Relaxed structures from a DFT study of S on Rh's site at the intrinsic stacking fault on (111) in Rh (Fm-3m)

They can include metastable forms and reference structures, such as a clean host or a free molecule. Learned potentials proposed many of the starting structures, and made any amorphous part.

A guest at one site (Rh131S), relaxed in r2SCAN:
132
Lattice="8.0634 -4.6554 0 0 9.3109 0 0 0 24.1441" pbc="T T T"
Rh 5.38 -0.003 -0.001
Rh 2.69 4.655 -0.002
Rh 0.001 9.309 -0.002
Rh 5.378 -3.105 2.19
Rh 1.345 -0.778 2.185
Rh 4.036 -0.778 2.186
Rh 6.726 -0.78 2.198
Rh 0.002 1.549 2.184
Rh 2.691 1.549 2.189
Rh 5.379 1.548 2.186
Rh 1.347 3.878 2.184
Rh 4.034 3.878 2.185
Rh 6.716 3.875 2.199
Rh 0.002 6.206 2.19
Rh 2.69 6.212 2.199
Rh 6.726 -3.879 4.384
Rh 5.377 -1.554 4.386
Rh 1.35 0.774 4.377
Rh 4.034 0.774 4.379
Rh 6.722 0.775 4.386
Rh 0 3.103 4.375
Rh 2.692 3.098 4.377
Rh 5.382 3.102 4.376
Rh 1.346 5.425 4.384
Rh 4.037 5.425 4.382
Rh 0.008 7.757 4.382
Rh 2.692 7.753 4.376
Rh 1.358 2.319 6.546
Rh 6.721 -2.327 6.583
Rh 0.019 -0.005 6.574
Rh 2.7 -0.007 6.569
Rh 5.367 0.004 6.585
Rh 4.043 2.32 6.569
Rh 6.726 2.33 6.581
Rh 2.701 4.641 6.574
Rh 0 4.653 6.583
Rh 5.385 4.655 6.578
Rh 1.349 6.975 6.578
Rh 4.033 6.976 6.581
Rh 8.06 -3.108 8.758
Rh 4.034 -0.782 8.76
Rh 6.707 -0.769 8.779
Rh 5.382 1.552 8.76
Rh 8.055 1.558 8.776
Rh 1.346 3.884 8.758
Rh 4.052 3.871 8.751
Rh 6.709 3.898 8.772
Rh 2.666 6.206 8.772
Rh 5.366 6.21 8.776
Rh 1.361 8.521 8.751
S 2.313 1.768 9.174
Rh 4.04 0.77 10.937
Rh 2.689 -1.548 10.956
Rh 5.369 -1.548 10.968
Rh 8.042 -1.54 10.988
Rh 1.314 0.754 10.991
Rh 6.712 0.779 10.968
Rh 2.691 3.14 10.991
Rh 5.373 3.1 10.956
Rh 8.056 3.106 10.966
Rh 1.333 5.445 10.974
Rh 4.026 5.436 10.966
Rh 6.702 5.433 10.974
Rh 5.37 -3.101 13.181
Rh 8.057 -3.101 13.192
Rh 4.026 -0.769 13.178
Rh 6.712 -0.772 13.188
Rh 2.689 1.55 13.191
Rh 5.366 1.553 13.178
Rh 8.058 1.555 13.181
Rh 1.338 3.883 13.192
Rh 4.039 3.884 13.187
Rh 6.719 3.881 13.182
Rh 2.686 6.206 13.182
Rh 1.343 8.526 13.187
Rh 6.719 -3.879 15.37
Rh 2.69 -1.553 15.374
Rh 5.373 -1.552 15.37
Rh 8.061 -1.551 15.378
Rh 1.344 0.776 15.37
Rh 4.033 0.775 15.369
Rh 6.718 0.778 15.37
Rh 2.687 3.103 15.37
Rh 5.377 3.101 15.374
Rh 1.343 5.431 15.37
Rh 4.032 5.43 15.371
Rh 0.001 7.759 15.371
Rh 4.033 -2.328 17.56
Rh 6.719 -2.329 17.561
Rh 0.001 -0.001 17.56
Rh 2.688 0 17.561
Rh 5.375 0 17.561
Rh 1.344 2.327 17.561
Rh 4.032 2.327 17.561
Rh 6.72 2.326 17.56
Rh 0.001 4.656 17.561
Rh 2.688 4.654 17.56
Rh 5.376 4.655 17.56
Rh 1.344 6.983 17.56
Rh 5.376 -3.105 19.756
Rh 4.032 -0.778 19.756
Rh 6.72 -0.776 19.757
Rh 0 1.552 19.755
Rh 2.689 1.551 19.757
Rh 5.377 1.552 19.756
Rh 1.344 3.879 19.755
Rh 4.033 3.879 19.756
Rh 6.72 3.879 19.757
Rh 0.001 6.207 19.756
Rh 2.688 6.206 19.757
Rh 1.345 8.533 19.756
Rh 6.722 -3.881 21.95
Rh 2.689 -1.553 21.949
Rh 5.377 -1.553 21.95
Rh 1.346 0.775 21.946
Rh 4.033 0.775 21.947
Rh 6.72 0.775 21.95
Rh 0.001 3.102 21.948
Rh 2.689 3.102 21.946
Rh 5.377 3.103 21.949
Rh 1.346 5.429 21.95
Rh 4.033 5.43 21.95
Rh 0.002 7.758 21.95
Rh 6.722 -2.329 24.141
Rh 2.69 -0.002 24.141
Rh 1.346 2.326 24.139
Rh 4.034 2.326 24.141
Rh 6.722 2.327 24.142
Rh 0.002 4.653 24.141
Rh 5.379 4.654 24.141
Rh 1.346 6.98 24.141
Rh 4.033 6.981 24.142

A guest at one site (Rh131S), relaxed in r2SCAN:
132
Lattice="8.0634 -4.6554 0 0 9.3109 0 0 0 24.1441" pbc="T T T"
Rh 4.038 -2.329 0.006
Rh 4.026 2.326 0.006
Rh 0 4.663 0.006
Rh 5.373 -3.096 2.183
Rh 1.342 -0.769 2.184
Rh 4.03 -0.767 2.189
Rh 6.718 -0.773 2.193
Rh 0 1.556 2.186
Rh 2.69 1.559 2.183
Rh 5.38 1.557 2.191
Rh 1.346 3.882 2.193
Rh 4.034 3.889 2.189
Rh 6.722 3.886 2.184
Rh 0 6.208 2.184
Rh 2.683 6.212 2.191
Rh 6.722 -3.865 4.374
Rh 2.684 -1.532 4.377
Rh 5.371 -1.547 4.385
Rh 1.342 0.791 4.374
Rh 4.036 0.786 4.382
Rh 6.722 0.778 4.387
Rh 0 3.095 4.389
Rh 2.693 3.108 4.385
Rh 5.38 3.123 4.377
Rh 1.342 5.433 4.387
Rh 4.028 5.441 4.382
Rh 0 7.779 4.352
Rh 6.716 -2.317 6.572
Rh 2.694 0.025 6.562
Rh 5.372 -0.009 6.585
Rh 1.348 2.338 6.572
Rh 4.046 2.311 6.581
Rh 6.71 2.324 6.573
Rh 0 4.64 6.584
Rh 2.692 4.646 6.585
Rh 5.37 4.681 6.562
Rh 1.354 6.979 6.573
Rh 4.018 6.967 6.581
S 0 8.855 6.931
Rh 5.381 -3.094 8.763
Rh 1.361 -0.771 8.8
Rh 4.03 -0.781 8.776
Rh 6.72 -0.774 8.776
Rh 5.364 1.542 8.787
Rh 0 1.577 8.764
Rh 2.682 1.561 8.763
Rh 1.343 3.881 8.776
Rh 4.033 3.875 8.776
Rh 6.703 3.884 8.8
Rh 0 6.182 8.796
Rh 2.7 6.198 8.787
Rh 5.376 -1.555 10.965
Rh 1.344 0.771 10.97
Rh 4.029 0.769 10.967
Rh 6.718 0.774 10.972
Rh 0 3.096 10.975
Rh 2.688 3.1 10.965
Rh 5.362 3.093 10.99
Rh 1.346 5.429 10.972
Rh 4.035 5.425 10.967
Rh 6.72 5.426 10.97
Rh 2.702 7.748 10.99
Rh 0 7.754 10.99
Rh 4.032 -0.781 13.183
Rh 6.723 -0.783 13.178
Rh 0 1.548 13.178
Rh 2.69 1.548 13.178
Rh 5.374 1.545 13.187
Rh 1.341 3.873 13.178
Rh 4.032 3.875 13.183
Rh 6.718 3.874 13.183
Rh 0 6.201 13.181
Rh 2.689 6.201 13.187
Rh 5.374 6.204 13.178
Rh 1.346 8.529 13.183
Rh 5.377 -1.554 15.366
Rh 1.343 0.773 15.368
Rh 4.032 0.772 15.369
Rh 6.72 0.773 15.37
Rh 0 3.102 15.369
Rh 2.687 3.101 15.366
Rh 5.375 3.1 15.371
Rh 1.344 5.428 15.37
Rh 4.032 5.428 15.369
Rh 6.72 5.429 15.368
Rh 0 7.757 15.37
Rh 2.689 7.756 15.371
Rh 6.719 -2.33 17.559
Rh 0 -0.001 17.559
Rh 2.688 -0.001 17.559
Rh 5.376 -0.002 17.559
Rh 1.344 2.325 17.559
Rh 4.032 2.326 17.561
Rh 6.72 2.326 17.559
Rh 0 4.652 17.561
Rh 2.688 4.653 17.559
Rh 5.376 4.654 17.559
Rh 1.343 6.981 17.559
Rh 4.032 6.981 17.561
Rh 5.375 -3.104 19.755
Rh 1.344 -0.776 19.752
Rh 4.032 -0.776 19.756
Rh 6.72 -0.776 19.756
Rh 0 1.552 19.753
Rh 2.688 1.552 19.755
Rh 5.375 1.552 19.756
Rh 1.344 3.88 19.756
Rh 4.031 3.879 19.756
Rh 6.72 3.879 19.752
Rh 0 6.207 19.755
Rh 2.688 6.207 19.756
Rh 6.72 -3.878 21.947
Rh 5.375 -1.55 21.948
Rh 2.688 -1.55 21.949
Rh 1.344 0.777 21.947
Rh 4.033 0.779 21.948
Rh 6.72 0.777 21.948
Rh 0 3.105 21.949
Rh 2.689 3.105 21.948
Rh 5.376 3.106 21.949
Rh 1.343 5.432 21.948
Rh 4.03 5.434 21.948
Rh 0 7.761 21.946
Rh 6.721 -2.323 24.137
Rh 0 0.003 24.141
Rh 2.688 0.002 24.136
Rh 5.376 0.003 24.141
Rh 1.343 2.332 24.137
Rh 6.719 2.331 24.136
Rh 2.688 4.658 24.141
Rh 5.376 4.657 24.136
Rh 1.345 6.986 24.136

A guest at one site (Rh131S), relaxed in r2SCAN:
132
Lattice="8.0634 -4.6554 0 0 9.3109 0 0 0 24.1441" pbc="T T T"
Rh 4.03 -2.326 0
Rh 8.059 0.004 -0.002
Rh 2.688 4.647 0.002
Rh 5.38 4.66 -0.002
Rh 1.346 6.984 0
Rh 8.06 -3.08 2.172
Rh 4.044 -0.784 2.183
Rh 6.707 -0.795 2.191
Rh 8.059 1.54 2.195
Rh 5.379 1.575 2.172
Rh 1.341 3.888 2.183
Rh 4.035 3.888 2.183
Rh 6.732 3.86 2.191
Rh 2.688 6.19 2.195
Rh 5.38 6.196 2.195
Rh 1.332 8.527 2.183
S 2.688 1.081 2.525
Rh 5.388 -1.563 4.399
Rh 1.329 0.78 4.411
Rh 4.047 0.78 4.411
Rh 6.718 0.77 4.389
Rh 0.006 3.112 4.376
Rh 2.688 3.132 4.384
Rh 5.37 3.112 4.376
Rh 8.051 3.092 4.399
Rh 1.344 5.433 4.389
Rh 4.032 5.433 4.389
Rh 6.721 5.426 4.389
Rh 2.688 7.733 4.408
Rh 4.035 -2.328 6.59
Rh 6.724 -2.335 6.587
Rh 2.688 -0.006 6.608
Rh 5.385 -0.013 6.607
Rh 1.344 2.32 6.59
Rh 4.032 2.32 6.59
Rh 6.715 2.32 6.587
Rh 8.054 4.642 6.607
Rh 0.002 4.651 6.587
Rh 2.688 4.653 6.595
Rh 5.374 4.651 6.587
Rh 1.341 6.983 6.59
Rh 4.032 -0.783 8.785
Rh 6.724 -0.784 8.786
Rh 0 1.547 8.782
Rh 2.688 1.549 8.782
Rh 5.376 1.547 8.782
Rh 1.343 3.874 8.781
Rh 4.032 3.874 8.781
Rh 6.716 3.871 8.786
Rh -0.001 6.2 8.782
Rh 2.688 6.195 8.775
Rh 5.377 6.2 8.782
Rh 1.344 8.528 8.785
Rh 5.376 -1.556 10.973
Rh 1.344 0.772 10.97
Rh 4.031 0.772 10.97
Rh 6.719 0.773 10.974
Rh -0.001 3.102 10.966
Rh 2.688 3.1 10.97
Rh 5.377 3.102 10.966
Rh 1.344 5.429 10.97
Rh 4.032 5.429 10.97
Rh 6.72 5.428 10.974
Rh 0 7.755 10.973
Rh 2.688 7.756 10.967
Rh 4.032 -0.777 13.179
Rh 6.719 -0.776 13.182
Rh 0 1.551 13.178
Rh 2.688 1.551 13.177
Rh 5.376 1.551 13.178
Rh 1.344 3.88 13.178
Rh 4.032 3.88 13.178
Rh 6.72 3.879 13.182
Rh 0 6.206 13.18
Rh 2.688 6.205 13.18
Rh 5.376 6.206 13.18
Rh 1.344 8.534 13.179
Rh 6.719 -3.878 15.369
Rh 2.688 -1.55 15.368
Rh 5.376 -1.55 15.368
Rh 1.345 0.778 15.364
Rh 4.031 0.778 15.364
Rh 6.72 0.777 15.369
Rh 0 3.105 15.368
Rh 2.688 3.105 15.365
Rh 5.376 3.105 15.368
Rh 1.344 5.433 15.368
Rh 4.032 5.433 15.368
Rh 0 7.761 15.368
Rh 4.031 -2.326 17.557
Rh 6.719 -2.325 17.557
Rh 0.001 0.003 17.559
Rh 2.688 0.002 17.555
Rh 5.375 0.003 17.559
Rh 1.344 2.33 17.556
Rh 4.032 2.33 17.556
Rh 6.721 2.331 17.557
Rh -0.001 4.658 17.558
Rh 2.688 4.658 17.56
Rh 5.377 4.658 17.558
Rh 1.344 6.985 17.557
Rh 1.344 -0.773 19.749
Rh 4.032 -0.773 19.749
Rh 0 1.554 19.749
Rh 5.376 1.554 19.749
Rh 1.345 3.884 19.75
Rh 4.031 3.884 19.75
Rh 5.375 -3.101 19.754
Rh 6.725 -0.777 19.763
Rh 2.688 1.555 19.753
Rh 6.714 3.879 19.763
Rh 0 6.21 19.754
Rh 2.688 6.215 19.762
Rh 6.722 -3.87 21.947
Rh 2.688 -1.551 21.942
Rh 5.371 -1.546 21.948
Rh 8.061 -1.544 21.94
Rh 1.347 0.783 21.943
Rh 4.029 0.783 21.943
Rh 6.717 0.785 21.947
Rh 2.688 3.107 21.943
Rh 5.379 3.111 21.94
Rh 0.005 7.765 21.948
Rh 1.342 5.435 21.95
Rh 4.034 5.435 21.95
Rh 6.716 -2.318 24.139
Rh 0.004 0.02 24.134
Rh 2.688 0.025 24.116
Rh 5.372 0.02 24.134
Rh 1.345 2.344 24.131
Rh 4.031 2.344 24.131
Rh 6.723 2.337 24.139

A guest at one site (Rh131S), relaxed in r2SCAN:
132
Lattice="8.0634 -4.6554 0 0 9.3109 0 0 0 24.1441" pbc="T T T"
Rh 5.371 -0.01 -0.001
Rh 0 4.639 -0.002
Rh 2.692 4.645 -0.001
S 0 8.847 0.325
Rh 5.381 -3.094 2.18
Rh 1.358 -0.771 2.213
Rh 4.029 -0.78 2.193
Rh 6.719 -0.774 2.192
Rh 5.363 1.543 2.202
Rh 0 1.579 2.187
Rh 2.681 1.561 2.18
Rh 1.344 3.881 2.192
Rh 4.034 3.875 2.193
Rh 6.705 3.884 2.213
Rh 0 6.183 2.211
Rh 2.699 6.198 2.202
Rh 5.377 -1.555 4.387
Rh 1.344 0.771 4.39
Rh 4.027 0.77 4.387
Rh 6.716 0.777 4.39
Rh 0 3.104 4.395
Rh 2.685 3.1 4.387
Rh 5.367 3.092 4.406
Rh 1.346 5.432 4.39
Rh 4.036 5.426 4.387
Rh 6.719 5.426 4.39
Rh 2.696 7.748 4.406
Rh 0 7.754 4.408
Rh 6.719 -2.332 6.587
Rh 2.687 -0.004 6.588
Rh 5.374 -0.005 6.588
Rh 1.343 2.323 6.587
Rh 4.029 2.322 6.591
Rh 6.718 2.323 6.591
Rh 0 4.644 6.58
Rh 2.689 4.651 6.588
Rh 5.376 4.651 6.588
Rh 1.345 6.979 6.591
Rh 4.034 6.978 6.591
Rh 0 9.309 6.587
Rh 4.031 -0.778 8.78
Rh 6.719 -0.777 8.778
Rh 0 1.549 8.778
Rh 5.376 1.548 8.78
Rh 2.689 1.55 8.774
Rh 1.344 3.878 8.778
Rh 4.031 3.877 8.78
Rh 6.719 3.876 8.779
Rh 0 6.203 8.776
Rh 2.687 6.204 8.78
Rh 5.373 6.206 8.774
Rh 1.344 8.532 8.779
Rh 6.72 -3.88 10.964
Rh 2.687 -1.552 10.967
Rh 5.375 -1.553 10.966
Rh 1.343 0.776 10.964
Rh 4.03 0.776 10.967
Rh 6.72 0.775 10.966
Rh 0 3.104 10.966
Rh 2.687 3.102 10.966
Rh 5.376 3.104 10.967
Rh 1.343 5.431 10.966
Rh 4.033 5.432 10.967
Rh 0 7.759 10.967
Rh 5.375 -3.101 13.175
Rh 1.343 -0.773 13.173
Rh 4.032 -0.774 13.176
Rh 6.72 -0.775 13.176
Rh 0 1.554 13.174
Rh 2.688 1.554 13.175
Rh 5.375 1.555 13.176
Rh 1.343 3.881 13.176
Rh 4.031 3.881 13.176
Rh 6.72 3.882 13.173
Rh 0 6.21 13.174
Rh 2.688 6.21 13.176
Rh 6.72 -3.876 15.361
Rh 2.689 -1.549 15.365
Rh 5.374 -1.548 15.363
Rh 1.343 0.78 15.361
Rh 4.033 0.78 15.363
Rh 6.72 0.779 15.363
Rh 0 3.111 15.366
Rh 2.689 3.108 15.363
Rh 5.373 3.106 15.365
Rh 1.343 5.435 15.363
Rh 4.03 5.436 15.363
Rh 0 7.763 15.361
Rh 6.72 -2.322 17.55
Rh 2.687 0.003 17.549
Rh 1.343 2.333 17.55
Rh 6.719 2.333 17.549
Rh 5.376 4.659 17.549
Rh 1.343 6.988 17.549
Rh 4.037 -2.327 17.564
Rh 0 0.005 17.554
Rh 5.376 0.004 17.554
Rh 4.026 2.328 17.564
Rh 0 4.665 17.563
Rh 2.687 4.66 17.554
Rh 5.371 -3.095 19.743
Rh 1.341 -0.768 19.745
Rh 0 1.557 19.746
Rh 2.691 1.561 19.743
Rh 6.721 3.888 19.745
Rh 0 6.209 19.745
Rh 4.029 -0.766 19.75
Rh 6.717 -0.771 19.753
Rh 5.381 1.559 19.751
Rh 1.345 3.884 19.753
Rh 4.034 3.89 19.75
Rh 2.682 6.214 19.751
Rh 6.721 -3.863 21.934
Rh 2.684 -1.531 21.938
Rh 5.371 -1.546 21.946
Rh 1.342 0.792 21.934
Rh 4.035 0.787 21.943
Rh 6.721 0.779 21.947
Rh 0 3.096 21.95
Rh 2.692 3.109 21.946
Rh 5.379 3.125 21.938
Rh 1.342 5.434 21.947
Rh 4.028 5.442 21.943
Rh 0 7.785 21.919
Rh 6.716 -2.318 24.131
Rh 2.691 0.024 24.12
Rh 1.347 2.338 24.131
Rh 4.044 2.31 24.139
Rh 6.707 2.321 24.131
Rh 5.372 4.68 24.12
Rh 1.356 6.976 24.131
Rh 4.019 6.965 24.139
